Relaxed structures: Pm-3m ZrRh3(100) on P4/mmm FePd(001)

1 cell of ZrRh3(100) on 2 of FePd(001), with [001] along [110]; the film is strained by −2.6% and −2.6% in the plane and +2.8% along its normal. The learned potential PET-MAD placed the film on the substrate, for up to three pairs of terminations. DFT then relaxed up to 6 Å on each side of the interface, with the rest of the substrate held and the rest of the film rigid, and the same atoms of each slab alone.

The interface (8 Fe, 8 Pd, 9 Rh and 3 Zr atoms), relaxed in r2SCAN+rVV10:
28
Lattice="2.6999 2.6999 0 -2.6999 2.6999 0 0 0 38.4" pbc="T T F"
Pd -1.35 1.35 6.824
Pd 1.35 1.35 6.824
Fe 0 0 8.685
Fe 0 2.7 8.685
Pd -1.35 1.35 10.546
Pd 1.35 1.35 10.546
Fe 0 0 12.407
Fe 0 2.7 12.407
Pd -1.35 1.35 14.267
Pd 1.35 1.35 14.267
Fe -2.699 2.699 16.123
Fe 0.001 2.699 16.122
Pd -1.349 1.348 17.981
Pd -1.349 4.048 17.981
Fe -2.698 2.698 19.82
Fe 0.002 2.698 19.841
Rh -1.348 1.347 21.563
Rh -1.348 4.047 21.563
Rh -2.697 2.697 23.578
Zr 0.002 2.697 23.629
Rh -1.347 1.347 25.597
Rh -1.347 4.047 25.597
Zr 0.002 2.698 27.592
Rh 0.003 5.396 27.608
Rh -1.346 1.347 29.622
Rh -1.347 4.046 29.621
Zr 0.006 2.698 31.547
Rh -2.694 2.697 31.596

The strained slab of Pm-3m ZrRh3(100) alone (9 Rh and 3 Zr atoms), relaxed in r2SCAN+rVV10:
12
Lattice="2.6999 2.6999 0 -2.6999 2.6999 0 0 0 23.04" pbc="T T F"
Rh -1.35 1.35 6.506
Rh 1.35 1.35 6.506
Rh -0.001 0 8.48
Zr 0 2.7 8.479
Rh -1.351 1.35 10.47
Rh 1.349 1.35 10.47
Zr -0.001 2.701 12.473
Rh 2.699 2.699 12.489
Rh -1.349 1.35 14.503
Rh -1.35 4.049 14.503
Zr 0.003 2.702 16.429
Rh -2.697 2.701 16.477
